Relaxed crystal structures

Hf8O15 (P1), relaxed in r2SCAN:
{"group": "P1", "cell": {"a": 7.128, "b": 7.273, "c": 7.28, "alpha": 58.31, "beta": 60.41, "gamma": 60.44}, "sites": [["Hf", "1a", 0.2425, 0.0075, 0.0245], ["Hf", "1a", 0.2564, 0.5044, 0.47], ["Hf", "1a", 0.2284, 0.0345, 0.5063], ["Hf", "1a", 0.2756, 0.4774, 0.9891], ["Hf", "1a", 0.7434, 0.5158, 0.5177], ["Hf", "1a", 0.7582, 0.9961, 0.9707], ["Hf", "1a", 0.7267, 0.5317, 0.0029], ["Hf", "1a", 0.7804, 0.9824, 0.4842], ["O", "1a", 0.9143, 0.2111, 0.1603], ["O", "1a", 0.4587, 0.1715, 0.4607], ["O", "1a", 0.0847, 0.0332, 0.8401], ["O", "1a", 0.2807, 0.3447, 0.7893], ["O", "1a", 0.4066, 0.7107, 0.6587], ["O", "1a", 0.9552, 0.6626, 0.973], ["O", "1a", 0.5861, 0.5396, 0.3352], ["O", "1a", 0.7728, 0.8442, 0.2922], ["O", "1a", 0.097, 0.412, 0.359], ["O", "1a", 0.8708, 0.138, 0.5897], ["O", "1a", 0.3822, 0.1112, 0.1543], ["O", "1a", 0.6551, 0.3527, 0.8819], ["O", "1a", 0.5998, 0.9082, 0.8576], ["O", "1a", 0.365, 0.6433, 0.0923], ["O", "1a", 0.8963, 0.6233, 0.6448]]}

Hf12O23 (P1), relaxed in r2SCAN:
{"group": "P1", "cell": {"a": 7.28, "b": 7.402, "c": 8.477, "alpha": 86.82, "beta": 94.76, "gamma": 114.69}, "sites": [["Hf", "1a", 0.101, 0.967, 0.175], ["Hf", "1a", 0.7687, 0.2991, 0.5094], ["Hf", "1a", 0.4358, 0.6347, 0.8415], ["Hf", "1a", 0.9005, 0.0345, 0.8227], ["Hf", "1a", 0.2312, 0.6979, 0.4914], ["Hf", "1a", 0.5666, 0.3652, 0.1574], ["Hf", "1a", 0.5376, 0.8938, 0.185], ["Hf", "1a", 0.2023, 0.2268, 0.5188], ["Hf", "1a", 0.8739, 0.5619, 0.8523], ["Hf", "1a", 0.4613, 0.1053, 0.8117], ["Hf", "1a", 0.7948, 0.7712, 0.4794], ["Hf", "1a", 0.1294, 0.4373, 0.1473], ["O", "1a", 0.8217, 0.9095, 0.2493], ["O", "1a", 0.4883, 0.2399, 0.583], ["O", "1a", 0.1559, 0.5733, 0.916], ["O", "1a", 0.1767, 0.0904, 0.7486], ["O", "1a", 0.5125, 0.7597, 0.4173], ["O", "1a", 0.8452, 0.4209, 0.0813], ["O", "1a", 0.6212, 0.1482, 0.3082], ["O", "1a", 0.2895, 0.4836, 0.6405], ["O", "1a", 0.9544, 0.8138, 0.9745], ["O", "1a", 0.3764, 0.8492, 0.6918], ["O", "1a", 0.7171, 0.5177, 0.3565], ["O", "1a", 0.0485, 0.1838, 0.0248], ["O", "1a", 0.5556, 0.417, 0.8927], ["O", "1a", 0.2182, 0.7469, 0.2292], ["O", "1a", 0.1122, 0.918, 0.4387], ["O", "1a", 0.4484, 0.5839, 0.1046], ["O", "1a", 0.7819, 0.2466, 0.7658], ["O", "1a", 0.6078, 0.923, 0.9427], ["O", "1a", 0.2764, 0.256, 0.276], ["O", "1a", 0.9418, 0.5886, 0.6103], ["O", "1a", 0.3914, 0.0767, 0.0557], ["O", "1a", 0.7275, 0.7508, 0.7193], ["O", "1a", 0.0556, 0.404, 0.3911]]}

Hf12O23 (C2), relaxed in r2SCAN:
{"group": "C2", "cell": {"a": 10.099, "b": 10.381, "c": 7.951, "beta": 107.74}, "sites": [["Hf", "4c", 0.1705, 0, 0.1666], ["Hf", "4c", 0.1658, 0.4999, 0.1699], ["Hf", "2b", 0, 0.0073, 0.5], ["Hf", "2b", 0, 0.501, 0.5], ["Hf", "4c", 0.9218, 0.2452, 0.1592], ["Hf", "4c", 0.9174, 0.7562, 0.1678], ["Hf", "4c", 0.7501, 0.2557, 0.5009], ["O", "2a", 0, 0.3987, 0], ["O", "2a", 0, 0.6523, 0], ["O", "2a", 0, 0.9082, 0], ["O", "4c", 0.3292, 0.1537, 0.326], ["O", "4c", 0.3344, 0.4048, 0.3318], ["O", "4c", 0.3388, 0.654, 0.3464], ["O", "4c", 0.3323, 0.9051, 0.342], ["O", "4c", 0.2372, 0.099, -0.0147], ["O", "4c", 0.2494, 0.3483, -0.0034], ["O", "4c", 0.0726, 0.1003, 0.3145], ["O", "4c", 0.0835, 0.3508, 0.3285], ["O", "4c", 0.0835, 0.6025, 0.335], ["O", "4c", 0.083, 0.8515, 0.3352]]}

Lu8Hf6O23 (P1), relaxed in r2SCAN:
{"group": "P1", "cell": {"a": 8.123, "b": 8.145, "c": 8.159, "alpha": 71.88, "beta": 72.24, "gamma": 72.34}, "sites": [["Hf", "1a", 0, 0, 0], ["Hf", "1a", 0.5004, 0.496, 0.4977], ["Hf", "1a", 0.398, 0.2175, 0.9132], ["Hf", "1a", 0.7216, 0.4197, 0.892], ["Hf", "1a", 0.5769, 0.1074, 0.2842], ["Hf", "1a", 0.2733, 0.5881, 0.1152], ["Lu", "1a", 0.8885, 0.7169, 0.4185], ["Lu", "1a", 0.9236, 0.3856, 0.2188], ["Lu", "1a", 0.4199, 0.8845, 0.7203], ["Lu", "1a", 0.2202, 0.9167, 0.3863], ["Lu", "1a", 0.113, 0.2746, 0.5782], ["Lu", "1a", 0.6173, 0.7764, 0.0837], ["Lu", "1a", 0.0906, 0.6058, 0.775], ["Lu", "1a", 0.7871, 0.0696, 0.6071], ["O", "1a", 0.0967, 0.4869, 0.3282], ["O", "1a", 0.3454, 0.0843, 0.4801], ["O", "1a", 0.99, 0.8253, 0.5815], ["O", "1a", 0.5796, 0.9886, 0.8366], ["O", "1a", 0.836, 0.5785, 0.9806], ["O", "1a", 0.513, 0.6415, 0.9215], ["O", "1a", 0.9053, 0.4992, 0.6708], ["O", "1a", 0.6634, 0.9159, 0.5059], ["O", "1a", 0.0159, 0.1614, 0.411], ["O", "1a", 0.4208, 0.0328, 0.1593], ["O", "1a", 0.194, 0.4108, 0.0139], ["O", "1a", 0.8434, 0.2305, 0.0841], ["O", "1a", 0.1022, 0.8404, 0.2174], ["O", "1a", 0.228, 0.0892, 0.8721], ["O", "1a", 0.3559, 0.7182, 0.5899], ["O", "1a", 0.5884, 0.3571, 0.7385], ["O", "1a", 0.7264, 0.5842, 0.3511], ["O", "1a", 0.15, 0.7677, 0.9162], ["O", "1a", 0.9142, 0.133, 0.7757], ["O", "1a", 0.7683, 0.9156, 0.1579], ["O", "1a", 0.6383, 0.2679, 0.4063], ["O", "1a", 0.4084, 0.6402, 0.2704], ["O", "1a", 0.2843, 0.392, 0.6561]]}

Hf12O23 (P1), relaxed in r2SCAN:
{"group": "P1", "cell": {"a": 7.276, "b": 7.13, "c": 8.829, "alpha": 90.18, "beta": 87.91, "gamma": 119.47}, "sites": [["Hf", "1a", 0.849, 0.933, 0.183], ["Hf", "1a", 0.5195, 0.2653, 0.5172], ["Hf", "1a", 0.1834, 0.6006, 0.849], ["Hf", "1a", 0.1513, 0.0704, 0.8141], ["Hf", "1a", 0.8174, 0.401, 0.1484], ["Hf", "1a", 0.4801, 0.729, 0.4829], ["Hf", "1a", 0.0299, 0.2597, 0.4996], ["Hf", "1a", 0.6945, 0.5895, 0.838], ["Hf", "1a", 0.3577, 0.9219, 0.1716], ["Hf", "1a", 0.9721, 0.748, 0.4921], ["Hf", "1a", 0.6398, 0.0777, 0.8275], ["Hf", "1a", 0.3066, 0.4139, 0.1641], ["O", "1a", 0.1846, 0.0738, 0.1874], ["O", "1a", 0.8535, 0.4088, 0.5155], ["O", "1a", 0.5174, 0.7376, 0.8495], ["O", "1a", 0.907, 0.1104, 0.7245], ["O", "1a", 0.5754, 0.4467, 0.0568], ["O", "1a", 0.2426, 0.7841, 0.3908], ["O", "1a", 0.2322, 0.5201, 0.635], ["O", "1a", 0.8998, 0.8585, 0.9692], ["O", "1a", 0.5632, 0.1962, 0.3011], ["O", "1a", 0.864, 0.6622, 0.2689], ["O", "1a", 0.5224, 0.9903, 0.6071], ["O", "1a", 0.1926, 0.3265, 0.9393], ["O", "1a", 0.9765, 0.2587, 0.2569], ["O", "1a", 0.6382, 0.5872, 0.5857], ["O", "1a", 0.3076, 0.9247, 0.9238], ["O", "1a", 0.1944, 0.0867, 0.5691], ["O", "1a", 0.8584, 0.4099, 0.9078], ["O", "1a", 0.5208, 0.7321, 0.2446], ["O", "1a", 0.0031, 0.7348, 0.728], ["O", "1a", 0.6668, 0.0617, 0.066], ["O", "1a", 0.8296, 0.9355, 0.4338], ["O", "1a", 0.4991, 0.2701, 0.769], ["O", "1a", 0.1653, 0.6028, 0.1013]]}

Hf12O23 (P1), no spin, relaxed in r2SCAN:
{"group": "P1", "cell": {"a": 7.28, "b": 7.401, "c": 9.463, "alpha": 94.38, "beta": 86.91, "gamma": 125.58}, "sites": [["Hf", "1a", 0.239, 0.245, 0.037], ["Hf", "1a", 0.9069, 0.5771, 0.3714], ["Hf", "1a", 0.5746, 0.912, 0.7066], ["Hf", "1a", 0.7614, 0.753, 0.9646], ["Hf", "1a", 0.0963, 0.421, 0.6316], ["Hf", "1a", 0.4291, 0.0885, 0.2982], ["Hf", "1a", 0.7308, 0.2792, 0.9917], ["Hf", "1a", 0.4, 0.6169, 0.3262], ["Hf", "1a", 0.0659, 0.9483, 0.6592], ["Hf", "1a", 0.2683, 0.7175, 0.0086], ["Hf", "1a", 0.6011, 0.3817, 0.6781], ["Hf", "1a", 0.9355, 0.0499, 0.3437], ["O", "1a", 0.0473, 0.3592, 0.0238], ["O", "1a", 0.7168, 0.6965, 0.3563], ["O", "1a", 0.3827, 0.0288, 0.69], ["O", "1a", 0.9503, 0.6332, 0.9745], ["O", "1a", 0.2859, 0.3023, 0.6468], ["O", "1a", 0.6187, 0.9696, 0.3136], ["O", "1a", 0.7273, 0.3611, 0.2037], ["O", "1a", 0.3928, 0.6902, 0.537], ["O", "1a", 0.0599, 0.0266, 0.8702], ["O", "1a", 0.2771, 0.6383, 0.8001], ["O", "1a", 0.6071, 0.3051, 0.4664], ["O", "1a", 0.9415, 0.9708, 0.1319], ["O", "1a", 0.2063, 0.7215, 0.244], ["O", "1a", 0.875, 0.0549, 0.5766], ["O", "1a", 0.5379, 0.3857, 0.9104], ["O", "1a", 0.7937, 0.2721, 0.762], ["O", "1a", 0.1289, 0.9451, 0.4262], ["O", "1a", 0.4643, 0.6183, 0.0895], ["O", "1a", 0.2911, 0.2843, 0.2625], ["O", "1a", 0.9554, 0.6148, 0.5996], ["O", "1a", 0.3852, 0.0475, 0.0694], ["O", "1a", 0.7106, 0.7163, 0.7394], ["O", "1a", 0.0445, 0.3816, 0.4045]]}

Lu8Hf6O23 (P1), no spin, relaxed in r2SCAN:
{"group": "P1", "cell": {"a": 8.164, "b": 8.127, "c": 8.144, "alpha": 72.2, "beta": 71.85, "gamma": 72.15}, "sites": [["Hf", "1a", 0, 0, 0], ["Hf", "1a", 0.4986, 0.4974, 0.4983], ["Hf", "1a", 0.912, 0.3913, 0.2215], ["Hf", "1a", 0.4122, 0.8873, 0.7244], ["Hf", "1a", 0.103, 0.2883, 0.5717], ["Hf", "1a", 0.6051, 0.787, 0.08], ["Lu", "1a", 0.3839, 0.2192, 0.9264], ["Lu", "1a", 0.7158, 0.4187, 0.8905], ["Lu", "1a", 0.5737, 0.1164, 0.2819], ["Lu", "1a", 0.2717, 0.5871, 0.1175], ["Lu", "1a", 0.8808, 0.7234, 0.427], ["Lu", "1a", 0.2169, 0.9168, 0.3922], ["Lu", "1a", 0.0774, 0.6115, 0.7813], ["Lu", "1a", 0.7759, 0.0827, 0.6159], ["O", "1a", 0.0734, 0.4829, 0.3403], ["O", "1a", 0.3188, 0.0865, 0.505], ["O", "1a", 0.9814, 0.8377, 0.5883], ["O", "1a", 0.5813, 0.9753, 0.8438], ["O", "1a", 0.8223, 0.5919, 0.9991], ["O", "1a", 0.5072, 0.6724, 0.9163], ["O", "1a", 0.9164, 0.5071, 0.6678], ["O", "1a", 0.6448, 0.9133, 0.5254], ["O", "1a", 0.0096, 0.1788, 0.4098], ["O", "1a", 0.4186, 0.0129, 0.1694], ["O", "1a", 0.1511, 0.4118, 0.025], ["O", "1a", 0.8638, 0.2304, 0.0914], ["O", "1a", 0.0835, 0.8548, 0.2257], ["O", "1a", 0.2328, 0.0822, 0.8535], ["O", "1a", 0.3643, 0.7243, 0.5963], ["O", "1a", 0.5822, 0.3549, 0.7271], ["O", "1a", 0.727, 0.5893, 0.3453], ["O", "1a", 0.1514, 0.7798, 0.9019], ["O", "1a", 0.919, 0.1555, 0.7654], ["O", "1a", 0.7675, 0.9137, 0.1315], ["O", "1a", 0.6575, 0.2781, 0.4025], ["O", "1a", 0.412, 0.6634, 0.2692], ["O", "1a", 0.2674, 0.4109, 0.626]]}

Hf12O23 (P1), relaxed in SCAN:
{"group": "P1", "cell": {"a": 8.171, "b": 8.181, "c": 8.195, "alpha": 86.53, "beta": 65.75, "gamma": 93.19}, "sites": [["Hf", "1a", 0, 0, 0], ["Hf", "1a", 0.3322, 0.6664, -0.0008], ["Hf", "1a", 0.6666, 0.3313, -0.0009], ["Hf", "1a", 0.3342, 0.1669, 0.501], ["Hf", "1a", 0.668, 0.8334, 0.4997], ["Hf", "1a", -0.0002, 0.5011, 0.5001], ["Hf", "1a", 0.333, 0.2922, 0.8754], ["Hf", "1a", 0.6687, 0.955, 0.8745], ["Hf", "1a", -0.0033, 0.6273, 0.8743], ["Hf", "1a", 0.6668, 0.4585, 0.3737], ["Hf", "1a", 0.0009, 0.1257, 0.3748], ["Hf", "1a", 0.3336, 0.7921, 0.3744], ["O", "1a", 0.1338, 0.1732, 0.102], ["O", "1a", 0.471, 0.8331, 0.1], ["O", "1a", 0.8003, 0.5036, 0.0993], ["O", "1a", 0.4682, 0.3361, 0.6004], ["O", "1a", 0.805, -0.0017, 0.6021], ["O", "1a", 0.1308, 0.6725, 0.6016], ["O", "1a", 0.199, 0.5012, 0.8967], ["O", "1a", 0.5328, 0.1636, 0.8996], ["O", "1a", 0.2025, 0.0008, 0.3947], ["O", "1a", 0.5302, 0.6643, 0.4016], ["O", "1a", 0.8645, 0.3315, 0.4009], ["O", "1a", 0.4658, 0.4587, 0.9795], ["O", "1a", 0.8039, 0.1226, 0.9715], ["O", "1a", 0.1303, 0.7934, 0.9748], ["O", "1a", 0.8031, 0.6274, 0.4718], ["O", "1a", 0.1343, 0.294, 0.4789], ["O", "1a", 0.4674, 0.959, 0.4783], ["O", "1a", 0.2, 0.1229, 0.7753], ["O", "1a", 0.5352, 0.7858, 0.7737], ["O", "1a", 0.8607, 0.4604, 0.7738], ["O", "1a", 0.5352, 0.2867, 0.273], ["O", "1a", 0.8661, 0.9588, 0.2742], ["O", "1a", 0.1984, 0.6245, 0.2736]]}

Hf12O23 (P1), relaxed in r2SCAN:
{"group": "P1", "cell": {"a": 8.21, "b": 8.21, "c": 8.224, "alpha": 86.44, "beta": 65.65, "gamma": 93.03}, "sites": [["Hf", "1a", 0, 0, 0], ["Hf", "1a", 0.3319, 0.666, -0.0009], ["Hf", "1a", 0.6663, 0.3313, -0.0012], ["Hf", "1a", 0.3337, 0.1667, 0.5006], ["Hf", "1a", 0.6675, 0.8331, 0.4997], ["Hf", "1a", -0.0006, 0.5007, 0.4997], ["Hf", "1a", 0.3331, 0.2916, 0.8753], ["Hf", "1a", 0.6686, 0.9546, 0.8747], ["Hf", "1a", -0.0034, 0.6268, 0.8745], ["Hf", "1a", 0.6663, 0.458, 0.3737], ["Hf", "1a", 0.0005, 0.1249, 0.375], ["Hf", "1a", 0.3332, 0.7915, 0.3745], ["O", "1a", 0.1357, 0.1705, 0.1019], ["O", "1a", 0.4704, 0.8324, 0.0999], ["O", "1a", 0.7995, 0.5032, 0.0992], ["O", "1a", 0.4681, 0.3351, 0.6005], ["O", "1a", 0.8042, -0.0025, 0.6022], ["O", "1a", 0.1304, 0.6713, 0.6015], ["O", "1a", 0.1982, 0.5003, 0.8977], ["O", "1a", 0.534, 0.1639, 0.898], ["O", "1a", 0.202, 0, 0.3956], ["O", "1a", 0.5293, 0.6638, 0.4023], ["O", "1a", 0.8645, 0.3312, 0.4001], ["O", "1a", 0.4657, 0.4585, 0.9787], ["O", "1a", 0.8029, 0.1219, 0.9726], ["O", "1a", 0.1303, 0.7933, 0.974], ["O", "1a", 0.8029, 0.6268, 0.4709], ["O", "1a", 0.1341, 0.2936, 0.4775], ["O", "1a", 0.4674, 0.959, 0.4773], ["O", "1a", 0.1995, 0.1236, 0.775], ["O", "1a", 0.5347, 0.7861, 0.774], ["O", "1a", 0.8612, 0.4596, 0.7738], ["O", "1a", 0.5339, 0.2878, 0.273], ["O", "1a", 0.8655, 0.9587, 0.2743], ["O", "1a", 0.1982, 0.6244, 0.2733]]}

Hf12O23 (Cm), no spin, relaxed in r2SCAN:
{"group": "Cm", "cell": {"a": 11.291, "b": 11.962, "c": 7.945, "beta": 110.58}, "sites": [["Hf", "2a", 0, 0, 0], ["Hf", "2a", -0.0029, 0, 0.4985], ["Hf", "2a", 0.749, 0, 0.6276], ["Hf", "2a", 0.7494, 0, 0.1215], ["Hf", "4b", 0.0005, 0.3332, -0.0007], ["Hf", "4b", -0.0002, 0.3333, 0.5006], ["Hf", "4b", 0.749, 0.3337, 0.6249], ["Hf", "4b", 0.7502, 0.3337, 0.1247], ["O", "2a", 0.2037, 0, 0.1031], ["O", "2a", 0.2003, 0, 0.5991], ["O", "2a", 0.7982, 0, 0.3992], ["O", "2a", 0.9489, 0, 0.7278], ["O", "2a", 0.9491, 0, 0.2213], ["O", "2a", 0.5478, 0, 0.5304], ["O", "2a", 0.5485, 0, 0.0174], ["O", "4b", 0.2026, 0.334, 0.0974], ["O", "4b", 0.2015, 0.3338, 0.6046], ["O", "4b", 0.7985, 0.3355, 0.8991], ["O", "4b", 0.7979, 0.3324, 0.3991], ["O", "4b", 0.9506, 0.3311, 0.7253], ["O", "4b", 0.9527, 0.3345, 0.2262], ["O", "4b", 0.547, 0.3338, 0.523], ["O", "4b", 0.5492, 0.3335, 0.0249]]}

Hf12O23 (Cm), relaxed in r2SCAN:
{"group": "Cm", "cell": {"a": 11.292, "b": 11.962, "c": 7.945, "beta": 110.6}, "sites": [["Hf", "2a", 0, 0, 0], ["Hf", "2a", -0.0029, 0, 0.4984], ["Hf", "2a", 0.7489, 0, 0.6276], ["Hf", "2a", 0.7494, 0, 0.1214], ["Hf", "4b", 0.0005, 0.3332, -0.0007], ["Hf", "4b", -0.0003, 0.3333, 0.5006], ["Hf", "4b", 0.749, 0.3337, 0.6248], ["Hf", "4b", 0.7502, 0.3337, 0.1246], ["O", "2a", 0.2037, 0, 0.1028], ["O", "2a", 0.2003, 0, 0.599], ["O", "2a", 0.7981, 0, 0.3992], ["O", "2a", 0.9489, 0, 0.7278], ["O", "2a", 0.949, 0, 0.2212], ["O", "2a", 0.5478, 0, 0.5306], ["O", "2a", 0.5484, 0, 0.0175], ["O", "4b", 0.2025, 0.334, 0.0973], ["O", "4b", 0.2015, 0.3338, 0.6043], ["O", "4b", 0.7985, 0.3354, 0.899], ["O", "4b", 0.7979, 0.3324, 0.399], ["O", "4b", 0.9505, 0.3312, 0.7252], ["O", "4b", 0.9527, 0.3345, 0.2262], ["O", "4b", 0.5469, 0.3338, 0.523], ["O", "4b", 0.5492, 0.3335, 0.0251]]}
